Relaxed point defects in CdZn4Te5 (P3m1)

Each is one defect in a periodic cell, named by the atoms that it adds and removes. Nearby atoms may have rearranged, and its site needn't be the most stable one. Unless it was free, the lattice is the bulk crystal's, which may come from another functional.

P in place of one Te atom (Cd18PTe89Zn72, charge -1), relaxed in r2SCAN+rVV10:
180
Lattice="13.02 0 0 6.51 11.2757 0 0 0 35.9829" pbc="T T T"
Cd 4.356 0.036 0.032
Cd 8.696 0.026 0.031
Cd 6.53 3.787 0.022
Cd 4.36 7.547 0.025
Cd 13.042 7.544 0.035
Cd 8.71 7.556 0.027
Cd 13.034 0.045 0.069
Cd 10.877 3.777 0.069
Cd 15.195 3.781 0.071
Te 4.324 0.004 2.82
Te 6.507 3.749 2.812
Te 8.687 7.524 2.818
Te 13.016 7.504 2.822
Te 17.353 7.515 2.816
Te 15.184 11.269 2.819
Te 13.007 0.045 2.858
Te 10.879 3.729 2.856
Te 15.149 3.736 2.855
Zn 4.321 2.515 3.686
Zn 8.681 2.501 3.687
Zn 10.84 6.236 3.691
Zn 15.189 6.242 3.688
Zn 6.51 6.257 3.651
Zn 8.647 10.03 3.692
Zn 13.002 10.013 3.657
Zn 17.362 10.019 3.687
Zn 13.008 2.502 3.992
Te 8.724 2.549 6.304
P 13.039 2.527 6.286
Te 4.334 2.569 6.304
Te 10.86 6.238 6.309
Te 15.233 6.242 6.307
Te 6.544 6.29 6.28
Te 13.031 10.04 6.283
Te 17.414 10.049 6.305
Te 8.656 10.063 6.312
Cd 13.033 0.3 7.319
Cd 11.106 3.639 7.316
Cd 14.976 3.646 7.31
Cd 4.35 0.044 7.412
Cd 8.713 0.027 7.416
Cd 13.05 7.52 7.408
Cd 6.538 3.789 7.451
Cd 4.374 7.54 7.453
Cd 8.72 7.554 7.452
Te 4.344 0.002 10.231
Te 8.687 0 10.235
Te 13.023 0.016 10.173
Te 10.867 3.749 10.173
Te 15.181 3.748 10.175
Te 13.026 7.511 10.228
Te 6.516 3.758 10.257
Te 4.345 7.519 10.258
Te 8.689 7.52 10.256
Zn 4.315 2.515 11.075
Zn 8.709 2.515 11.076
Zn 13.02 2.502 11.086
Zn 10.856 6.231 11.071
Zn 15.188 6.231 11.072
Zn 6.514 6.264 11.096
Zn 8.659 10.043 11.073
Zn 13.021 10.016 11.086
Zn 17.385 10.041 11.076
Te 4.358 2.518 13.735
Te 8.705 2.518 13.736
Te 13.042 2.516 13.742
Te 6.534 6.276 13.75
Te 10.873 6.27 13.733
Te 15.211 6.27 13.733
Te 8.699 10.037 13.734
Te 13.043 10.034 13.74
Te 17.386 10.035 13.736
Zn 0.026 0.015 14.608
Zn 4.363 0.014 14.6
Zn 8.71 0.015 14.601
Zn 2.193 3.77 14.607
Zn 6.535 3.77 14.602
Zn 10.877 3.771 14.607
Zn 4.361 7.53 14.6
Zn 8.711 7.533 14.601
Zn 13.045 7.527 14.6
Te 2.172 3.753 17.26
Te 6.512 3.753 17.256
Te 10.852 3.753 17.26
Te 4.34 7.514 17.254
Te 8.684 7.513 17.255
Te 13.023 7.51 17.255
Te 6.513 11.27 17.26
Te 10.852 11.271 17.255
Te 15.192 11.271 17.256
Zn 4.339 2.497 18.131
Zn 8.679 2.497 18.13
Zn 13.019 2.497 18.132
Zn 6.508 6.258 18.124
Zn 10.849 6.256 18.13
Zn 15.189 6.255 18.131
Zn 8.68 10.015 18.13
Zn 13.019 10.013 18.127
Zn 17.359 10.015 18.13
Te 4.341 2.503 20.781
Te 8.68 2.503 20.781
Te 13.021 2.504 20.782
Te 6.511 6.263 20.776
Te 10.851 6.262 20.781
Te 15.19 6.262 20.781
Te 8.681 10.021 20.781
Te 13.021 10.02 20.778
Te 17.36 10.02 20.781
Zn 0.002 -0.001 21.658
Zn 4.343 -0.001 21.658
Zn 8.682 0 21.658
Zn 2.172 3.759 21.658
Zn 6.512 3.759 21.657
Zn 10.852 3.759 21.658
Zn 4.343 7.516 21.657
Zn 8.682 7.517 21.657
Zn 13.022 7.518 21.658
Te 2.169 3.742 24.301
Te 6.509 3.743 24.3
Te 10.848 3.742 24.301
Te 4.339 7.5 24.3
Te 8.678 7.5 24.3
Te 13.018 7.501 24.301
Te 6.508 11.258 24.3
Te 10.849 11.259 24.301
Te 15.188 11.259 24.3
Zn 4.337 2.485 25.177
Zn 8.676 2.485 25.178
Zn 13.016 2.485 25.176
Zn 6.507 6.244 25.18
Zn 10.846 6.244 25.178
Zn 15.187 6.244 25.178
Zn 8.677 10.002 25.178
Zn 13.017 10.002 25.18
Zn 17.357 10.002 25.178
Te 4.339 2.502 27.815
Te 8.679 2.503 27.816
Te 13.018 2.503 27.813
Te 6.509 6.262 27.818
Te 10.849 6.262 27.815
Te 15.188 6.262 27.815
Te 8.679 10.02 27.815
Te 13.018 10.02 27.818
Te 17.359 10.02 27.815
Zn 0.001 0 28.698
Zn 4.34 0 28.702
Zn 8.681 0 28.702
Zn 2.17 3.759 28.697
Zn 6.51 3.758 28.701
Zn 10.851 3.759 28.699
Zn 4.34 7.517 28.702
Zn 8.682 7.518 28.703
Zn 13.02 7.517 28.702
Te 4.33 0.001 31.336
Te 6.502 3.757 31.335
Te 10.841 3.757 31.332
Te 15.18 3.757 31.331
Te 8.676 7.518 31.337
Te 13.013 7.513 31.337
Te 17.351 7.516 31.336
Te 15.181 11.274 31.336
Te 19.52 11.273 31.331
Zn 4.326 2.507 32.214
Zn 8.671 2.503 32.215
Zn 13.01 2.502 32.209
Zn 6.501 6.263 32.208
Zn 10.842 6.257 32.219
Zn 15.182 6.258 32.217
Zn 8.667 10.024 32.216
Zn 13.007 10.018 32.208
Zn 17.35 10.021 32.216
Te 4.341 2.54 34.834
Te 8.703 2.53 34.834
Te 13.032 2.532 34.827
Te 6.531 6.293 34.827
Te 10.867 6.274 34.839
Te 15.205 6.275 34.837
Te 13.027 10.045 34.83
Te 8.681 10.059 34.836
Te 17.382 10.052 34.835

P in place of one Te atom (Cd18PTe89Zn72, atomic moments summing to 0.7 μB), relaxed in r2SCAN+rVV10:
180
Lattice="13.02 0 0 6.51 11.2757 0 0 0 35.9829" pbc="T T T"
Cd 4.353 0.034 0.024
Cd 8.701 0.032 0.026
Cd 6.525 3.785 0.031
Cd 13.037 7.548 0.024
Cd 17.373 7.549 0.028
Cd 8.699 7.552 0.019
Cd 13.035 0.05 0.065
Cd 10.878 3.779 0.066
Cd 15.188 3.778 0.069
Te 6.489 3.724 2.829
Te 8.659 7.503 2.82
Te 12.994 7.494 2.825
Te 17.332 7.511 2.828
Te 10.813 11.256 2.823
Te 15.179 11.261 2.823
Te 12.996 0.043 2.863
Te 10.868 3.72 2.863
Te 15.133 3.725 2.866
Zn 4.293 2.484 3.692
Zn 8.68 2.487 3.693
Zn 6.481 6.238 3.652
Zn 10.815 6.225 3.692
Zn 15.163 6.231 3.694
Zn 8.622 10.005 3.691
Zn 12.991 10.003 3.658
Zn 17.358 10.017 3.695
Zn 12.998 2.497 3.995
P 13.025 2.521 6.292
Te 4.307 2.567 6.316
Te 8.752 2.575 6.317
Te 15.21 6.235 6.317
Te 6.521 6.286 6.287
Te 10.858 6.268 6.317
Te 8.669 10.054 6.318
Te 13.057 10.064 6.29
Te 17.436 10.069 6.318
Cd 4.365 0.048 7.444
Cd 8.748 0.061 7.449
Cd 13.082 0.299 7.357
Cd 11.134 3.697 7.359
Cd 14.964 3.654 7.373
Cd 13.055 7.551 7.442
Cd 6.539 3.788 7.475
Cd 8.697 7.549 7.489
Cd 4.363 7.555 7.477
Te 13.022 0.011 10.184
Te 10.869 3.745 10.192
Te 15.176 3.743 10.2
Te 13.023 7.504 10.248
Te 10.851 11.266 10.248
Te 6.511 3.748 10.265
Te 4.341 7.511 10.269
Te 8.683 7.513 10.274
Te 15.192 11.27 10.251
Zn 4.312 2.498 11.101
Zn 8.706 2.506 11.098
Zn 13.017 2.49 11.116
Zn 10.856 6.225 11.11
Zn 15.185 6.228 11.109
Zn 6.51 6.251 11.129
Zn 8.652 10.038 11.103
Zn 13.019 10.005 11.125
Zn 17.38 10.035 11.099
Te 4.358 2.524 13.749
Te 8.709 2.525 13.747
Te 17.388 10.043 13.748
Te 13.042 2.52 13.758
Te 6.533 6.278 13.769
Te 10.876 6.274 13.756
Te 15.214 6.274 13.755
Te 8.699 10.046 13.752
Te 13.044 10.038 13.764
Zn 0.026 0.021 14.636
Zn 4.361 0.022 14.627
Zn 8.711 0.024 14.627
Zn 2.192 3.773 14.635
Zn 6.536 3.772 14.629
Zn 10.879 3.775 14.637
Zn 4.364 7.54 14.629
Zn 8.71 7.541 14.625
Zn 13.047 7.529 14.63
Te 2.173 3.755 17.279
Te 6.512 3.752 17.273
Te 10.853 3.755 17.28
Te 4.34 7.514 17.274
Te 8.684 7.514 17.27
Te 13.023 7.513 17.274
Te 6.513 11.271 17.279
Te 10.852 11.271 17.272
Te 15.193 11.273 17.272
Zn 4.34 2.497 18.15
Zn 8.679 2.498 18.15
Zn 6.51 6.257 18.144
Zn 10.85 6.258 18.149
Zn 8.681 10.014 18.149
Zn 13.02 10.016 18.147
Zn 17.359 10.016 18.149
Zn 13.021 2.498 18.152
Zn 15.189 6.258 18.15
Te 4.339 2.502 20.793
Te 8.679 2.503 20.793
Te 13.02 2.503 20.795
Te 6.509 6.262 20.789
Te 10.849 6.261 20.793
Te 15.189 6.262 20.794
Te 8.679 10.019 20.793
Te 13.019 10.02 20.792
Te 17.359 10.02 20.793
Zn 2.17 3.757 21.667
Zn 6.509 3.757 21.666
Zn 10.849 3.757 21.667
Zn 4.34 7.515 21.666
Zn 8.679 7.515 21.667
Zn 13.019 7.516 21.666
Zn 6.509 11.273 21.667
Zn 10.85 11.273 21.666
Zn 15.189 11.274 21.666
Te 2.171 3.745 24.31
Te 6.511 3.746 24.309
Te 10.85 3.745 24.31
Te 4.341 7.503 24.309
Te 8.68 7.503 24.31
Te 13.021 7.504 24.309
Te 6.511 11.261 24.31
Te 10.851 11.262 24.309
Te 15.19 11.261 24.309
Zn 4.34 2.489 25.179
Zn 8.679 2.488 25.179
Zn 13.02 2.488 25.178
Zn 6.51 6.247 25.182
Zn 10.85 6.248 25.179
Zn 15.19 6.247 25.179
Zn 8.681 10.005 25.179
Zn 13.02 10.005 25.182
Zn 17.359 10.005 25.178
Te 4.338 2.503 27.821
Te 8.675 2.503 27.822
Te 13.017 2.503 27.821
Te 6.507 6.262 27.826
Te 10.847 6.263 27.822
Te 15.187 6.263 27.821
Te 8.679 10.019 27.822
Te 13.017 10.021 27.825
Te 17.355 10.019 27.821
Zn 4.337 -0.001 28.698
Zn 8.678 -0.001 28.698
Zn 2.169 3.758 28.692
Zn 6.508 3.757 28.699
Zn 10.846 3.758 28.693
Zn 8.678 7.516 28.699
Zn 13.018 7.516 28.699
Zn 17.357 7.515 28.698
Zn 6.508 11.273 28.691
Te 4.321 0 31.34
Te 6.496 3.754 31.342
Te 10.836 3.754 31.334
Te 15.174 3.756 31.334
Te 8.667 7.514 31.342
Te 13.005 7.51 31.341
Te 17.344 7.514 31.341
Te 15.176 11.274 31.34
Te 19.514 11.272 31.332
Zn 4.319 2.505 32.204
Zn 8.666 2.503 32.205
Zn 13.003 2.499 32.194
Zn 6.492 6.259 32.201
Zn 10.833 6.253 32.206
Zn 15.174 6.255 32.207
Zn 8.658 10.02 32.203
Zn 13.001 10.018 32.195
Zn 17.345 10.019 32.204
Te 4.337 2.54 34.838
Te 8.698 2.537 34.838
Te 13.028 2.532 34.825
Te 6.519 6.287 34.832
Te 10.861 6.272 34.839
Te 15.201 6.272 34.841
Te 8.675 10.058 34.836
Te 13.031 10.051 34.829
Te 17.383 10.052 34.838

Na in place of one Zn atom (Cd8NaTe40Zn31, charge +1), relaxed in r2SCAN+rVV10:
80
Lattice="8.68 0 0 4.34 7.5171 0 0 0 35.9829" pbc="T T T"
Cd 0.065 0.044 0.048
Cd 6.561 3.794 0.031
Cd 4.311 -0.001 0.068
Te 2.479 3.925 2.49
Te 8.662 0.1 2.793
Te 6.541 3.677 2.777
Te 8.63 7.454 2.831
Zn 4.351 2.473 3.591
Zn 6.311 6.136 3.571
Zn 10.891 6.27 3.591
Na 9.034 2.748 3.941
Te 4.294 2.526 6.225
Te 10.847 6.233 6.23
Te 6.498 6.247 6.254
Te 8.596 2.455 6.698
Cd 4.373 0.034 7.457
Cd 2.189 3.792 7.569
Cd 6.423 3.841 7.611
Cd 4.377 7.405 7.61
Te 10.829 3.733 10.344
Te 8.654 7.487 10.264
Te 6.439 3.744 10.382
Te 4.305 7.443 10.383
Zn 4.28 2.438 11.224
Zn 8.623 2.453 11.158
Zn 6.488 6.233 11.235
Zn 10.782 6.216 11.227
Te 4.345 2.507 13.839
Te 8.693 2.53 13.796
Te 6.526 6.288 13.845
Te 10.849 6.286 13.84
Zn 4.362 0.028 14.727
Zn 8.702 0.046 14.684
Zn 2.192 3.789 14.692
Zn 6.538 3.783 14.684
Te 6.492 3.743 17.308
Te 10.83 3.745 17.314
Te 8.663 7.503 17.341
Te 13.002 7.506 17.307
Zn 4.31 2.485 18.18
Zn 8.649 2.48 18.176
Zn 6.475 6.236 18.176
Zn 10.826 6.237 18.179
Te 4.348 2.513 20.806
Te 8.689 2.512 20.802
Te 6.517 6.269 20.803
Te 10.86 6.27 20.805
Zn 0.021 0.019 21.665
Zn 4.361 0.017 21.666
Zn 2.191 3.777 21.666
Zn 6.531 3.776 21.665
Te 6.493 3.739 24.297
Te 10.833 3.744 24.298
Te 8.661 7.501 24.3
Te 13.001 7.503 24.296
Zn 6.477 6.234 25.145
Zn 4.31 2.48 25.153
Zn 8.653 2.481 25.152
Zn 10.822 6.238 25.154
Te 4.352 2.519 27.789
Te 8.697 2.519 27.787
Te 6.515 6.268 27.778
Te 10.868 6.274 27.789
Zn 0.029 0.029 28.639
Zn 4.358 0.016 28.609
Zn 6.54 3.778 28.638
Zn 2.195 3.781 28.651
Te 8.637 7.481 31.24
Te 8.67 0.005 31.277
Te 2.164 3.75 31.294
Te 6.507 3.733 31.276
Zn 4.328 2.449 32.086
Zn 6.464 6.225 32.124
Zn 10.816 6.266 32.082
Zn 8.663 2.487 32.183
Te 4.461 2.437 34.707
Te 10.854 6.45 34.7
Te 8.761 2.556 34.809
Te 6.506 6.261 34.759
Cd 2.377 3.917 35.71

Na in place of one Zn atom (Cd18NaTe90Zn71, charge -1), relaxed in r2SCAN+rVV10:
180
Lattice="13.02 0 0 6.51 11.2757 0 0 0 35.9829" pbc="T T T"
Cd 4.352 0.023 -0.003
Cd 8.706 0.041 0.013
Cd 6.55 3.785 -0.002
Cd 13.038 7.553 0.001
Te 2.342 3.875 2.622
Te 10.695 3.853 2.659
Te 6.507 11.221 2.737
Te 4.335 0.026 2.789
Te 8.682 0.012 2.801
Te 6.526 3.786 2.784
Te 13.02 7.522 2.788
Te 8.674 7.564 2.778
Te 17.381 7.563 2.771
Zn 8.675 2.537 3.617
Zn 4.352 2.562 3.571
Zn 6.514 6.295 3.629
Zn 10.8 6.262 3.586
Zn 15.24 6.278 3.562
Zn 13.008 10.028 3.63
Zn 17.398 10.041 3.625
Zn 8.642 10.051 3.62
Na 13.044 2.645 3.765
Te 4.331 2.514 6.224
Te 10.874 6.238 6.24
Te 15.177 6.215 6.22
Te 8.717 2.517 6.258
Te 6.516 6.263 6.273
Te 8.689 10.007 6.268
Te 13.03 10.036 6.275
Te 17.369 10 6.269
Te 13.035 2.442 6.598
Cd 4.336 0.025 7.415
Cd 8.711 0.017 7.427
Cd 6.518 3.731 7.396
Cd 8.723 7.498 7.405
Cd 13.042 7.516 7.403
Cd 17.322 7.483 7.395
Cd 2.215 3.76 7.512
Cd 10.852 3.779 7.511
Cd 6.52 11.165 7.535
Te 6.503 3.727 10.222
Te 4.333 7.487 10.223
Te 8.685 7.488 10.229
Te 13.021 7.489 10.227
Te 10.843 11.259 10.237
Te 15.194 11.256 10.245
Te 2.185 3.75 10.312
Te 10.824 3.749 10.313
Te 6.511 11.216 10.328
Zn 4.347 2.475 11.128
Zn 8.653 2.479 11.127
Zn 13.012 2.478 11.085
Zn 6.505 6.233 11.078
Zn 10.846 6.256 11.125
Zn 15.19 6.258 11.127
Zn 8.693 9.974 11.126
Zn 13.014 9.996 11.075
Zn 17.342 9.972 11.124
Te 13.033 2.486 13.748
Te 6.521 6.251 13.734
Te 13.031 10.006 13.733
Te 4.363 2.486 13.769
Te 8.685 2.485 13.769
Te 10.867 6.255 13.767
Te 15.2 6.253 13.767
Te 8.703 10 13.768
Te 17.36 9.996 13.766
Zn 2.182 3.739 14.608
Zn 10.87 3.743 14.61
Zn 6.528 3.759 14.624
Zn 4.359 7.496 14.623
Zn 8.689 7.497 14.621
Zn 13.036 7.518 14.626
Zn 6.523 11.261 14.603
Zn 10.877 11.257 14.621
Zn 15.193 11.255 14.624
Te 6.509 11.253 17.25
Te 2.169 3.738 17.253
Te 6.509 3.744 17.263
Te 10.849 3.736 17.253
Te 4.342 7.493 17.263
Te 8.677 7.493 17.261
Te 13.019 7.503 17.265
Te 10.852 11.254 17.262
Te 15.186 11.253 17.263
Zn 4.334 2.483 18.122
Zn 8.675 2.482 18.122
Zn 13.017 2.48 18.118
Zn 6.506 6.242 18.138
Zn 10.848 6.238 18.119
Zn 15.186 6.239 18.12
Zn 8.675 9.998 18.118
Zn 13.014 10.002 18.139
Zn 17.357 9.998 18.12
Te 4.349 2.508 20.76
Te 8.689 2.508 20.761
Te 13.03 2.507 20.758
Te 6.518 6.266 20.772
Te 10.86 6.265 20.758
Te 15.2 6.266 20.759
Te 8.689 10.024 20.757
Te 13.027 10.025 20.773
Te 17.37 10.025 20.759
Zn 0.013 0.006 21.629
Zn 4.348 0.008 21.632
Zn 8.695 0.007 21.631
Zn 2.182 3.764 21.629
Zn 6.523 3.761 21.635
Zn 10.864 3.764 21.63
Zn 4.349 7.525 21.633
Zn 8.696 7.524 21.632
Zn 13.032 7.519 21.633
Te -0.001 -0.001 24.264
Te 4.337 -0.001 24.265
Te 2.169 3.757 24.264
Te 6.509 3.754 24.267
Te 10.849 3.756 24.264
Te 8.68 7.516 24.264
Te 13.019 7.513 24.265
Te 17.358 7.517 24.265
Te 15.19 11.274 24.263
Zn 4.332 2.5 25.143
Zn 8.677 2.5 25.142
Zn 13.016 2.502 25.143
Zn 6.506 6.26 25.134
Zn 10.844 6.257 25.142
Zn 15.186 6.258 25.142
Zn 8.673 10.018 25.141
Zn 13.015 10.018 25.133
Zn 17.356 10.019 25.141
Te 4.351 2.514 27.775
Te 8.696 2.514 27.773
Te 13.034 2.516 27.775
Te 6.523 6.274 27.764
Te 10.861 6.271 27.773
Te 15.204 6.273 27.774
Te 8.689 10.032 27.772
Te 13.031 10.034 27.763
Te 17.374 10.032 27.772
Zn 6.529 3.772 28.643
Zn 13.036 7.533 28.641
Zn 0.016 0.015 28.662
Zn 4.355 0.008 28.651
Zn 8.693 0.009 28.651
Zn 2.187 3.771 28.667
Zn 10.869 3.77 28.666
Zn 4.361 7.531 28.65
Zn 8.693 7.528 28.653
Te 4.347 0.006 31.278
Te 8.68 0.008 31.278
Te 13.024 0.024 31.287
Te 2.179 3.771 31.293
Te 6.52 3.779 31.27
Te 10.856 3.772 31.292
Te 4.353 7.535 31.277
Te 8.677 7.532 31.279
Te 13.025 7.538 31.268
Zn 4.36 2.511 32.137
Zn 8.674 2.51 32.147
Zn 10.852 6.288 32.136
Zn 15.194 6.289 32.133
Zn 13.024 2.526 32.192
Zn 6.512 6.275 32.167
Zn 8.679 10.037 32.151
Zn 13.021 10.033 32.171
Zn 17.36 10.038 32.153
Te 4.409 2.505 34.745
Te 10.863 6.343 34.747
Te 15.207 6.347 34.741
Te 8.693 2.521 34.755
Te 13.052 2.54 34.797
Te 6.52 6.286 34.784
Te 8.699 10.054 34.762
Te 13.043 10.058 34.791
Te 17.369 10.07 34.764
Cd 2.261 3.829 35.854
Cd 10.853 3.834 35.896
Cd 0.023 0.012 35.971
Cd 8.688 7.558 35.972
Cd 17.385 7.573 35.961

Na in place of one Zn atom (Cd18NaTe90Zn71, atomic moments summing to 0.7 μB), relaxed in r2SCAN+rVV10:
180
Lattice="13.02 0 0 6.51 11.2757 0 0 0 35.9829" pbc="T T T"
Cd 0.027 0.001 -0.002
Cd 4.348 0.029 0.025
Cd 8.707 0.043 0.033
Cd 6.537 3.787 0.025
Cd 8.69 7.561 0.014
Cd 13.037 7.554 0.019
Cd 17.386 7.57 0.012
Te 2.352 3.879 2.659
Te 10.651 3.866 2.653
Te 6.507 11.18 2.742
Te 4.331 0.017 2.813
Te 8.68 0.001 2.822
Te 6.516 3.769 2.811
Te 13.004 7.511 2.808
Te 17.363 7.55 2.799
Te 8.659 7.554 2.799
Zn 4.343 2.538 3.633
Zn 8.668 2.519 3.639
Zn 10.784 6.261 3.614
Zn 15.208 6.275 3.622
Zn 8.644 10.033 3.649
Zn 13.007 10.019 3.649
Zn 17.394 10.024 3.646
Na 13.007 2.64 3.687
Zn 6.501 6.279 3.655
Te 4.318 2.523 6.269
Te 8.707 2.526 6.273
Te 10.859 6.233 6.257
Te 15.177 6.248 6.26
Te 6.504 6.273 6.287
Te 8.683 10.013 6.285
Te 13.027 10.038 6.284
Te 17.381 10.029 6.283
Te 13.03 2.468 6.52
Cd 6.517 3.75 7.443
Cd 13.016 7.524 7.447
Cd 4.341 0.022 7.458
Cd 8.711 0.024 7.456
Cd 2.185 3.782 7.535
Cd 10.867 3.772 7.542
Cd 8.714 7.507 7.454
Cd 17.337 7.523 7.452
Cd 6.539 11.224 7.558
Te 6.493 3.735 10.249
Te 2.171 3.749 10.32
Te 10.818 3.748 10.326
Te 8.668 7.495 10.258
Te 13.001 7.492 10.253
Te 17.341 7.492 10.256
Te 6.497 11.229 10.336
Te 10.836 11.258 10.26
Te 15.183 11.257 10.259
Zn 4.333 2.478 11.148
Zn 8.644 2.481 11.148
Zn 13.002 2.483 11.132
Zn 6.492 6.238 11.123
Zn 15.169 6.251 11.15
Zn 13.006 9.997 11.114
Zn 10.826 6.251 11.153
Zn 8.677 9.985 11.151
Zn 17.33 9.983 11.152
Te 4.343 2.479 13.783
Te 8.67 2.484 13.783
Te 13.015 2.484 13.775
Te 6.505 6.245 13.764
Te 15.182 6.247 13.784
Te 10.85 6.251 13.785
Te 8.688 9.998 13.787
Te 13.021 10.001 13.759
Te 17.351 9.997 13.786
Zn 2.171 3.737 14.636
Zn 6.509 3.746 14.646
Zn 10.851 3.741 14.638
Zn 4.34 7.494 14.646
Zn 8.679 7.495 14.645
Zn 13.021 7.51 14.647
Zn 6.512 11.256 14.635
Zn 10.861 11.251 14.647
Zn 15.187 11.255 14.645
Te 2.161 3.744 17.278
Te 6.502 3.748 17.285
Te 10.841 3.746 17.28
Te 4.332 7.501 17.284
Te 8.67 7.502 17.284
Te 13.012 7.507 17.285
Te 6.501 11.26 17.277
Te 10.843 11.261 17.284
Te 15.18 11.262 17.283
Zn 4.326 2.491 18.147
Zn 8.669 2.49 18.147
Zn 13.007 2.488 18.144
Zn 10.839 6.248 18.148
Zn 15.178 6.245 18.147
Zn 8.666 10.007 18.146
Zn 17.348 10.006 18.146
Zn 6.499 6.248 18.153
Zn 13.009 10.007 18.153
Te 4.338 2.505 20.786
Te 8.679 2.507 20.786
Te 13.021 2.506 20.784
Te 6.511 6.264 20.79
Te 10.849 6.263 20.787
Te 15.188 6.264 20.787
Te 8.679 10.024 20.786
Te 13.021 10.022 20.789
Te 17.359 10.022 20.786
Zn 0.001 0.004 21.654
Zn 4.341 0.003 21.654
Zn 8.683 0.004 21.653
Zn 2.172 3.762 21.655
Zn 6.511 3.76 21.656
Zn 10.853 3.76 21.654
Zn 4.341 7.52 21.654
Zn 8.683 7.522 21.654
Zn 13.021 7.518 21.655
Te 6.495 3.753 24.291
Te 10.835 3.753 24.29
Te 15.174 3.753 24.29
Te 8.667 7.511 24.288
Te 13.006 7.51 24.29
Te 17.343 7.513 24.289
Te 10.833 11.27 24.288
Te 15.175 11.271 24.288
Te 19.515 11.272 24.29
Zn 6.49 6.257 25.149
Zn 12.999 10.014 25.149
Zn 4.319 2.497 25.157
Zn 8.661 2.497 25.157
Zn 13 2.498 25.16
Zn 10.83 6.254 25.157
Zn 15.171 6.254 25.159
Zn 8.659 10.014 25.155
Zn 17.34 10.016 25.156
Te 4.348 2.518 27.792
Te 8.695 2.519 27.793
Te 13.034 2.525 27.797
Te 6.517 6.277 27.783
Te 10.859 6.276 27.793
Te 15.205 6.279 27.794
Te 8.685 10.036 27.791
Te 13.028 10.037 27.782
Te 17.372 10.043 27.791
Zn 13.037 7.538 28.65
Zn 0.014 0.025 28.668
Zn 4.353 0.012 28.653
Zn 8.69 0.015 28.656
Zn 2.188 3.779 28.676
Zn 6.526 3.776 28.65
Zn 10.868 3.776 28.674
Zn 4.361 7.541 28.656
Zn 8.689 7.532 28.654
Te 4.342 0.005 31.289
Te 8.674 0.005 31.292
Te 13.017 0.024 31.307
Te 6.51 3.78 31.287
Te 10.851 3.771 31.313
Te 15.194 3.773 31.314
Te 8.67 7.53 31.29
Te 13.019 7.54 31.287
Te 17.366 7.533 31.294
Zn 4.353 2.506 32.143
Zn 8.665 2.508 32.141
Zn 10.845 6.288 32.134
Zn 15.185 6.29 32.139
Zn 8.675 10.034 32.147
Zn 13.021 2.524 32.198
Zn 6.504 6.278 32.176
Zn 13.013 10.035 32.178
Zn 17.353 10.036 32.156
Te 4.392 2.509 34.766
Te 8.671 2.516 34.763
Te 13.042 2.537 34.819
Te 6.517 6.288 34.807
Te 10.861 6.349 34.759
Te 15.205 6.345 34.762
Te 8.705 10.052 34.771
Te 13.038 10.062 34.814
Te 17.362 10.063 34.782
Cd 2.248 3.833 35.892
Cd 10.832 3.837 35.892

Tl in place of one Zn atom (Cd8Te40TlZn31, charge +1), loosely relaxed in r2SCAN+rVV10:
80
Lattice="8.68 0 0 4.34 7.5171 0 0 0 35.9829" pbc="T T T"
Cd 0.043 0.062 0.054
Cd 4.387 0.06 0.065
Cd 2.207 3.811 0.063
Cd 6.56 3.815 0.053
Te 6.481 3.73 2.825
Te 10.819 3.73 2.833
Te 8.652 7.489 2.836
Te 12.99 7.49 2.826
Zn 4.299 2.464 3.685
Zn 8.636 2.462 3.687
Zn 6.466 6.221 3.683
Zn 10.81 6.221 3.686
Te 4.369 2.542 6.295
Te 8.708 2.541 6.296
Te 6.535 6.301 6.294
Te 10.876 6.3 6.296
Cd 0.041 0.051 7.463
Cd 4.38 0.051 7.462
Cd 2.214 3.81 7.461
Cd 6.553 3.812 7.462
Te 2.16 3.733 10.255
Te 6.501 3.734 10.256
Te 4.332 7.492 10.256
Te 8.671 7.492 10.257
Zn 4.321 2.469 11.096
Zn 8.66 2.467 11.095
Zn 6.491 6.227 11.099
Zn 10.832 6.225 11.096
Te 4.363 2.527 13.741
Te 8.704 2.523 13.74
Te 6.535 6.282 13.744
Te 10.877 6.28 13.74
Zn 0.034 0.029 14.581
Zn 4.377 0.031 14.574
Zn 2.201 3.785 14.583
Zn 6.545 3.785 14.583
Te 2.162 3.734 17.241
Te 6.511 3.737 17.24
Te 4.334 7.501 17.238
Te 8.684 7.501 17.228
Zn 6.505 6.241 18.045
Zn 4.328 2.474 18.071
Zn 8.668 2.472 18.093
Zn 10.837 6.23 18.07
Te 4.33 2.501 20.738
Te 6.541 6.284 20.707
Te 10.839 6.261 20.736
Te 8.666 2.5 20.779
Zn 6.495 3.791 21.533
Zn 4.356 7.498 21.524
Zn 4.36 0.017 21.617
Zn 2.176 3.768 21.576
Te 10.787 3.718 24.243
Te 6.314 3.947 24.215
Te 4.411 7.207 24.206
Te 4.43 0.049 24.283
Tl 8.432 2.329 25.191
Zn 4.251 2.521 25.212
Zn 10.818 6.161 25.22
Zn 6.686 6.346 25.309
Te 4.357 2.518 27.823
Te 10.857 6.286 27.827
Te 6.537 6.288 27.886
Te 8.692 2.516 27.995
Zn 4.377 0.04 28.783
Zn 2.259 3.822 28.771
Zn 6.486 3.799 28.788
Zn 4.35 7.491 28.79
Te 6.471 3.749 31.388
Te 10.818 3.74 31.37
Te 8.665 7.509 31.379
Te 12.995 7.48 31.389
Zn 8.63 2.465 32.247
Zn 4.291 2.477 32.273
Zn 6.488 6.241 32.27
Zn 10.804 6.226 32.274
Te 8.708 2.545 34.839
Te 4.364 2.549 34.861
Te 6.542 6.309 34.858
Te 10.876 6.3 34.862
